Relaxed structures: Fm-3m NbN(100) on Fddd TiGe2(111)

10 cells of NbN(100) on 4 of TiGe2(111), with [011] along [01-1]; the film is strained by +1.8% and −1.8% in the plane and +0.3% along its normal. The learned potential PET-MAD placed the film on the substrate, for up to three pairs of terminations. DFT then relaxed up to 6 Å on each side of the interface, with the rest of the substrate held and the rest of the film rigid, and the same atoms of each slab alone.

The interface (48 Ge, 60 N, 60 Nb and 24 Ti atoms), relaxed in r2SCAN+rVV10:
192
Lattice="-3.7083 4.8769 0 -12.4752 -9.7539 0 0 0 38.4" pbc="T T F"
Ge -11.178 -7.12 7.064
Ge -9.914 -2.243 7.064
Ge -4.941 -2.243 7.064
Ge -3.676 2.634 7.064
Ge -13.451 -4.405 7.705
Ge -8.479 -4.405 7.705
Ge -7.214 0.472 7.705
Ge -2.241 0.472 7.705
Ti -13.604 -6.928 8.129
Ti -12.339 -2.051 8.129
Ti -7.366 -2.051 8.129
Ti -6.101 2.826 8.129
Ti -16.055 -4.925 9.016
Ti -11.082 -4.925 9.016
Ti -9.817 -0.048 9.016
Ti -4.844 -0.048 9.016
Ge -11.09 -7.547 9.513
Ge -9.825 -2.67 9.513
Ge -4.853 -2.67 9.513
Ge -3.588 2.207 9.513
Ge -13.607 -5.547 10.317
Ge -8.634 -5.547 10.317
Ge -7.369 -0.67 10.317
Ge -2.396 -0.67 10.317
Ge -13.583 -8.164 10.666
Ge -12.318 -3.287 10.666
Ge -7.345 -3.287 10.666
Ge -6.08 1.59 10.666
Ge -11.124 -6.192 11.68
Ge -9.859 -1.315 11.68
Ge -4.886 -1.315 11.68
Ge -3.622 3.562 11.68
Ti -14.842 -3.931 11.963
Ti -9.869 -3.931 11.963
Ti -8.604 0.946 11.963
Ti -3.632 0.946 11.963
Ti -13.648 -6.839 12.932
Ti -12.377 -1.972 12.918
Ti -7.394 -1.952 12.947
Ti -6.129 2.915 12.956
Ge -7.447 -4.582 13.228
Ge -12.429 -4.573 13.282
Ge -6.169 0.338 13.295
Ge -1.193 0.323 13.295
Ge -9.942 -2.671 14.223
Ge -4.928 -2.676 14.223
Ge -11.219 -7.533 14.252
Ge -3.7 2.236 14.253
Ge -9.937 -5.314 14.585
Ge -3.72 -0.384 14.599
Ge -14.902 -5.287 14.653
Ge -8.719 -0.373 14.659
Ge -7.487 -3.234 15.376
Ge -13.746 -8.045 15.506
Ge -12.468 -3.212 15.476
Ti -6.292 -1.017 15.646
Ge -6.197 1.698 15.657
Ti -11.182 -1.002 15.756
Ti -1.245 -0.952 15.815
Ti -12.428 -5.866 15.858
Ti -9.952 -3.98 16.726
Ti -14.845 -3.889 16.82
Ti -3.566 0.999 16.777
Ti -8.615 0.853 17.029
Ge -4.021 -1.55 17.344
Ge -8.981 -1.66 17.366
Ge -10.353 -6.413 17.57
Ge -2.833 3.397 17.58
Ge -7.523 -4.027 17.694
Ge -5.901 0.284 17.716
Ge -12.298 -4.012 17.821
Ge -0.987 0.762 17.827
Nb -11.895 -7.59 19.638
Nb -13.864 -5.154 19.663
N -8.374 0.91 19.884
N -10.985 -1.013 19.967
Nb -9.391 -5.602 20.101
Nb -8.87 -1.125 20.13
N -5.914 2.965 20.084
N -11.684 -5.446 20.246
Nb -6.821 -3.651 20.216
N -9.059 -3.386 20.179
Nb -11.299 -3.263 20.216
Nb -4.342 -1.908 20.174
N -6.575 -1.49 20.236
Nb -3.806 2.647 20.228
N -14.01 -7.254 20.28
N -15.897 -4.82 20.343
N -13.582 -3.008 20.315
N -4.111 0.416 20.257
Nb -2.012 0.374 20.284
Nb -6.167 0.771 20.259
Nb -9.319 -3.478 22.229
Nb -10.968 -1.01 22.182
Nb -8.569 0.966 22.164
N -11.9 -7.439 22.331
N -9.447 -5.663 22.332
Nb -11.588 -5.22 22.317
N -8.766 -1.282 22.342
Nb -5.9 2.762 22.301
Nb -13.988 -7.42 22.391
N -13.789 -5.147 22.372
N -7.097 -3.769 22.4
N -11.435 -3.067 22.429
Nb -13.595 -2.992 22.425
Nb -6.544 -1.687 22.359
N -4.375 -1.682 22.373
N -1.995 0.116 22.417
N -6.398 0.551 22.422
Nb -4.175 0.605 22.41
N -3.692 2.795 22.37
Nb -15.949 -4.734 22.451
N -8.502 0.807 24.426
N -8.99 -3.4 24.477
N -10.982 -1.005 24.519
Nb -11.864 -7.687 24.582
N -14.021 -7.183 24.594
Nb -9.489 -5.473 24.618
N -11.712 -5.446 24.555
Nb -13.88 -4.946 24.598
Nb -6.854 -3.669 24.612
Nb -11.166 -3.263 24.631
N -13.342 -2.796 24.616
Nb -4.422 -1.923 24.614
N -6.594 -1.452 24.566
Nb -8.8 -1.306 24.631
N -4.255 0.298 24.586
Nb -2.064 0.378 24.589
Nb -6.389 0.797 24.605
Nb -3.759 2.503 24.579
N -5.929 2.98 24.556
N -3.617 4.737 24.619
N -11.948 -7.588 26.761
Nb -14.122 -7.345 26.761
N -9.453 -5.638 26.761
Nb -11.627 -5.394 26.761
N -13.802 -5.15 26.761
Nb -15.976 -4.906 26.761
N -6.957 -3.687 26.761
Nb -9.132 -3.443 26.761
N -11.307 -3.199 26.761
Nb -13.481 -2.955 26.761
N -4.462 -1.736 26.761
Nb -6.637 -1.492 26.761
N -8.812 -1.248 26.761
Nb -10.986 -1.005 26.761
N -1.967 0.215 26.761
Nb -4.142 0.458 26.761
N -6.317 0.702 26.761
Nb -8.491 0.946 26.761
N -3.822 2.653 26.761
Nb -5.996 2.897 26.761
N -14.117 -7.343 28.925
N -11.622 -5.392 28.925
N -15.971 -4.904 28.925
N -9.127 -3.441 28.925
N -13.476 -2.953 28.925
N -6.632 -1.49 28.925
N -10.981 -1.002 28.925
N -4.137 0.461 28.925
N -8.486 0.948 28.925
N -5.991 2.899 28.925
Nb -11.941 -7.586 29.113
Nb -9.446 -5.636 29.113
Nb -13.796 -5.148 29.113
Nb -6.951 -3.685 29.113
Nb -11.3 -3.197 29.113
Nb -4.456 -1.734 29.113
Nb -8.806 -1.246 29.113
Nb -1.961 0.217 29.113
Nb -6.31 0.704 29.113
Nb -3.815 2.655 29.113
Nb -14.114 -7.347 31.036
Nb -11.619 -5.396 31.036
Nb -15.968 -4.908 31.036
Nb -9.124 -3.445 31.036
Nb -13.473 -2.958 31.036
Nb -6.629 -1.494 31.036
Nb -10.978 -1.007 31.036
Nb -4.133 0.456 31.036
Nb -8.483 0.944 31.036
Nb -5.988 2.895 31.036
N -11.937 -7.588 31.309
N -9.442 -5.637 31.309
N -13.791 -5.15 31.309
N -6.947 -3.687 31.309
N -11.296 -3.199 31.309
N -4.452 -1.736 31.309
N -8.801 -1.248 31.309
N -1.957 0.215 31.309
N -6.306 0.703 31.309
N -3.811 2.653 31.309

The strained slab of Fm-3m NbN(100) alone (60 N and 60 Nb atoms), relaxed in r2SCAN+rVV10:
120
Lattice="-3.7083 4.8769 0 -12.4752 -9.7539 0 0 0 25.6" pbc="T T F"
N -12.446 -9.722 7.126
N -14.281 -7.324 7.129
N -7.448 -5.795 7.149
N -6.795 -1.446 7.083
N -8.658 0.998 7.115
N -11.811 -5.32 7.168
N -9.291 -3.395 7.156
N -13.643 -2.921 7.163
N -4.32 0.511 7.169
N -6.155 2.91 7.155
Nb -7.098 -3.601 7.445
Nb -6.509 0.702 7.448
Nb -12.093 -7.503 7.471
Nb -9.649 -5.6 7.481
Nb -13.998 -5.133 7.463
Nb -11.441 -3.085 7.481
Nb -4.608 -1.68 7.473
Nb -8.958 -1.183 7.475
Nb -2.143 0.239 7.458
Nb -3.961 2.729 7.47
Nb -11.758 -5.537 9.441
Nb -6.914 -1.491 9.414
Nb -11.177 -1.098 9.437
Nb -4.271 0.34 9.443
Nb -8.681 0.917 9.435
Nb -3.622 4.715 9.402
N -12.246 -7.699 9.531
Nb -10.031 -7.711 9.479
Nb -14.4 -7.214 9.457
N -13.896 -5.045 9.547
N -7.174 -3.712 9.517
Nb -9.361 -3.359 9.467
N -11.574 -3.285 9.548
Nb -2.587 -1.867 9.458
N -2.07 0.312 9.526
N -6.476 0.742 9.513
N -4.133 2.556 9.546
N -9.576 -5.544 9.588
N -4.772 -1.807 9.575
N -9.036 -1.222 9.61
N -12.472 -9.692 11.614
N -4.248 0.627 11.646
N -9.858 -7.699 11.677
N -14.272 -7.279 11.672
N -11.878 -5.398 11.665
N -4.84 -3.763 11.651
N -9.19 -3.274 11.672
N -6.868 -1.516 11.655
N -11.225 -1.025 11.676
N -6.191 2.898 11.684
Nb -12.048 -7.585 11.755
Nb -9.675 -5.416 11.806
Nb -14.03 -4.987 11.793
Nb -7.021 -3.736 11.79
Nb -11.381 -3.251 11.768
Nb -4.663 -1.535 11.797
Nb -9.019 -1.023 11.823
Nb -2.134 0.253 11.783
Nb -6.398 0.644 11.782
Nb -3.963 2.81 11.78
N -12.211 -7.673 13.902
N -9.716 -5.722 13.902
Nb -11.891 -5.478 13.902
N -14.065 -5.235 13.902
N -7.221 -3.772 13.902
Nb -9.396 -3.528 13.902
N -11.57 -3.284 13.902
Nb -13.745 -3.04 13.902
N -4.726 -1.821 13.902
Nb -6.901 -1.577 13.902
N -9.075 -1.333 13.902
Nb -11.25 -1.089 13.902
N -2.231 0.13 13.902
Nb -4.406 0.374 13.902
N -6.58 0.618 13.902
Nb -8.755 0.862 13.902
Nb -1.911 2.325 13.902
N -4.085 2.569 13.902
Nb -6.26 2.812 13.902
Nb -3.765 4.763 13.902
N -11.886 -5.476 16.066
N -9.391 -3.525 16.066
N -13.74 -3.038 16.066
N -6.896 -1.575 16.066
N -11.245 -1.087 16.066
N -4.401 0.376 16.066
N -8.75 0.864 16.066
N -1.906 2.327 16.066
N -6.255 2.815 16.066
N -3.76 4.765 16.066
Nb -12.205 -7.671 16.254
Nb -9.71 -5.72 16.254
Nb -14.059 -5.232 16.254
Nb -7.215 -3.769 16.254
Nb -11.564 -3.282 16.254
Nb -4.72 -1.819 16.254
Nb -9.069 -1.331 16.254
Nb -2.225 0.132 16.254
Nb -6.574 0.62 16.254
Nb -4.079 2.571 16.254
Nb -11.882 -5.481 18.177
Nb -9.387 -3.53 18.177
Nb -13.736 -3.042 18.177
Nb -6.892 -1.579 18.177
Nb -11.242 -1.091 18.177
Nb -4.397 0.372 18.177
Nb -8.746 0.86 18.177
Nb -1.902 2.323 18.177
Nb -6.251 2.81 18.177
Nb -3.756 4.761 18.177
N -12.201 -7.673 18.451
N -9.706 -5.722 18.451
N -14.055 -5.234 18.451
N -7.211 -3.771 18.451
N -11.56 -3.283 18.451
N -4.716 -1.82 18.451
N -9.065 -1.333 18.451
N -2.221 0.13 18.451
N -6.57 0.618 18.451
N -4.075 2.569 18.451
